Relaxed structures from a DFT study of an adlayer of WCp on W(110)

They can include metastable forms and reference structures, such as a clean host or a free molecule. Learned potentials proposed many of the starting structures, and made any amorphous part.

A slab (C30H30W70), relaxed in rev-vdW-DF2 with the first 32 atoms held:
130
Lattice="10.9878 0 0 -3.6626 10.3594 0 0 0 27.5" pbc="T T F"
W 0 0 6
W 2.747 0 6
W 5.494 0 6
W 8.241 0 6
W -0.916 2.59 6
W 1.831 2.59 6
W 4.578 2.59 6
W 7.325 2.59 6
W -1.831 5.18 6
W 0.916 5.18 6
W 3.663 5.18 6
W 6.41 5.18 6
W -2.747 7.769 6
W 0 7.769 6
W 2.747 7.769 6
W 5.494 7.769 6
W 0.916 1.295 8.243
W 3.663 1.295 8.243
W 6.41 1.295 8.243
W 9.156 1.295 8.243
W 0 3.885 8.243
W 2.747 3.885 8.243
W 5.494 3.885 8.243
W 8.241 3.885 8.243
W -0.916 6.475 8.243
W 1.831 6.475 8.243
W 4.578 6.475 8.243
W 7.325 6.475 8.243
W -1.831 9.064 8.243
W 0.916 9.064 8.243
W 3.663 9.064 8.243
W 6.41 9.064 8.243
W 10.977 0.017 10.441
W 8.232 0.002 10.514
W 1.827 2.574 10.494
W 4.581 2.584 10.508
W 7.315 2.586 10.492
W 10.052 2.58 10.493
W -1.826 5.175 10.47
W 0.911 5.182 10.495
W 3.666 5.175 10.479
W 6.414 5.174 10.483
W -2.733 7.767 10.465
W 0.017 7.76 10.489
W 2.765 7.777 10.491
W 5.503 7.763 10.471
W -0.913 10.356 10.473
W 1.828 10.35 10.47
W -1.859 9.075 12.556
W 0.911 1.29 12.702
W 3.671 1.307 12.736
W 6.412 1.26 12.72
W 9.123 1.331 12.736
W 0.045 3.847 12.697
W 2.767 3.888 12.705
W 8.249 3.908 12.742
W 1.87 6.442 12.744
W 4.559 6.446 12.73
W -0.875 6.452 12.731
W 7.295 6.531 12.69
W 0.963 9.035 12.696
W 3.701 9.042 12.713
W 6.407 9.107 12.669
W 5.498 3.886 12.761
H 8.519 5.174 14.178
C -0.752 8.204 14.328
H -1.662 8.858 14.544
W 5.85 7.58 14.629
W 4.576 2.634 14.809
W 0.933 5.166 14.777
H 0.656 9.876 14.839
W 1.898 2.514 14.928
C 0.459 8.8 14.934
W 7.318 2.397 14.975
C 8.275 4.318 14.994
C -0.884 6.842 14.994
W 3.506 5.172 15.094
H -2.842 10 15.188
H -1.882 6.535 15.305
H -0.735 3.388 15.359
H 3.647 10.205 15.445
H 6.271 5.061 15.525
H 8.036 8.119 15.551
C 1.086 0.459 15.835
H 4.838 0.719 15.785
H 10.137 1.486 15.806
C 9.269 3.627 15.763
C 7.113 4.462 15.829
C 0.894 8.015 15.987
C 0.125 6.815 16.069
C 0.171 1.477 16.166
C 7.022 0.521 16.263
C 5.68 1.109 16.392
C 7.421 7.899 16.425
H 5.953 9.598 16.378
C 2.297 0.694 16.528
H 3.153 0.032 16.563
H 3.826 7.954 16.711
H 1.682 8.338 16.662
C 4.873 5.984 16.897
H 5.918 6.27 16.893
C 3.77 6.883 16.881
C 6.391 8.764 16.93
C 0.821 2.39 17.048
C 8.707 3.299 17.012
H -0.115 6.332 17.025
C 7.396 3.816 17.063
C 4.381 4.683 17.234
C 2.135 1.888 17.269
C 2.635 6.162 17.316
H 4.961 3.788 17.419
H 0.382 3.264 17.522
C 3 4.828 17.524
H 8.652 6.336 17.473
C 7.873 7.093 17.517
C 7.581 0.488 17.572
H 1.682 6.57 17.6
H 8.587 0.166 17.817
C 5.485 1.332 17.801
H 9.169 2.703 17.794
H 2.873 2.304 17.941
H 6.75 3.725 17.928
H 2.329 4.085 17.922
H 4.584 1.716 18.268
C 6.196 8.445 18.283
C 6.644 0.979 18.492
C 7.118 7.428 18.64
H 5.45 8.87 18.951
H 6.804 1.091 19.564
H 7.19 6.959 19.621

A slab (W64), relaxed in rev-vdW-DF2 with the first 32 atoms held:
64
Lattice="10.9878 0 0 -3.6626 10.3594 0 0 0 27.5" pbc="T T F"
W 0 0 6
W 2.747 0 6
W 5.494 0 6
W 8.241 0 6
W -0.916 2.59 6
W 1.831 2.59 6
W 4.578 2.59 6
W 7.325 2.59 6
W -1.831 5.18 6
W 0.916 5.18 6
W 3.663 5.18 6
W 6.41 5.18 6
W -2.747 7.769 6
W 0 7.769 6
W 2.747 7.769 6
W 5.494 7.769 6
W 0.916 1.295 8.243
W 3.663 1.295 8.243
W 6.41 1.295 8.243
W 9.156 1.295 8.243
W 0 3.885 8.243
W 2.747 3.885 8.243
W 5.494 3.885 8.243
W 8.241 3.885 8.243
W -0.916 6.475 8.243
W 1.831 6.475 8.243
W 4.578 6.475 8.243
W 7.325 6.475 8.243
W -1.831 9.064 8.243
W 0.916 9.064 8.243
W 3.663 9.064 8.243
W 6.41 9.064 8.243
W 0 0 10.489
W 2.747 0 10.489
W 5.494 0 10.489
W 8.241 0 10.489
W -0.916 2.59 10.489
W 1.831 2.59 10.489
W 4.578 2.59 10.489
W 7.325 2.59 10.489
W -1.831 5.18 10.489
W 0.916 5.18 10.489
W 3.662 5.18 10.489
W 6.409 5.18 10.489
W -2.747 7.77 10.489
W 0 7.77 10.489
W 2.747 7.77 10.489
W 5.494 7.77 10.489
W 0.914 1.296 12.656
W 3.662 1.295 12.657
W 6.409 1.295 12.656
W 9.156 1.295 12.656
W 0 3.885 12.656
W 2.746 3.885 12.657
W 5.493 3.885 12.656
W 8.239 3.886 12.657
W -0.916 6.475 12.656
W 1.831 6.475 12.656
W 4.578 6.475 12.656
W 7.325 6.475 12.656
W -1.832 9.065 12.657
W 0.915 9.065 12.657
W 3.662 9.065 12.656
W 6.409 9.065 12.657
